Relaxed surfaces of MnTa3O6 (Immm)

Miller indices refer to the conventional cell with roughly a = 7.1 Å, b = 10.1 Å, c = 6.5 Å. A slab's termination, or an adsorbate's site, needn't be the most stable one. Unless it was free, the lattice is the bulk crystal's, which may come from another functional.

A (011) slab (4 Mn, 24 O and 12 Ta atoms), relaxed in r2SCAN:
40
Lattice="6.9748 0 0 -3.3654 6.1092 0 0 0 24.9555" pbc="T T F"
O -0.907 2.29 7.593
O 1.166 5.799 7.593
O 3.034 2.328 7.923
Mn 1.122 3.458 8.34
Ta 6.07 0.534 8.633
Ta 3.127 0.461 8.665
Ta 4.715 3.148 8.665
O 1.06 0.984 8.911
O 3.259 4.706 8.911
O -0.792 4.589 9.05
O 1.392 3.298 10.527
O 2.894 0.806 10.642
O 4.3 3.185 10.642
Ta 4.881 1.237 10.827
Ta 0.918 1.3 10.921
Ta 2.914 4.677 10.921
Mn -0.458 4.392 11.182
O -2.374 5.523 11.669
O -0.638 1.984 12.006
O 1.563 5.711 12.006
O 1.563 1.59 12.951
O 2.971 3.973 12.951
O -0.067 4.16 13.288
Mn -1.982 5.292 13.775
Ta 0.006 2.274 14.035
Ta 1.621 5.006 14.035
Ta 3.019 2.337 14.129
O 3.6 0.389 14.315
O 5.005 2.768 14.315
O 6.508 0.276 14.43
O -1.649 5.095 15.906
O -0.135 2.591 16.046
O 1.275 4.977 16.046
Ta 3.185 0.427 16.292
Ta 1.829 3.04 16.323
Ta 4.772 3.114 16.292
Mn 6.778 0.116 16.617
O 4.866 1.246 17.035
O 1.831 1.285 17.364
O 3.368 3.885 17.364
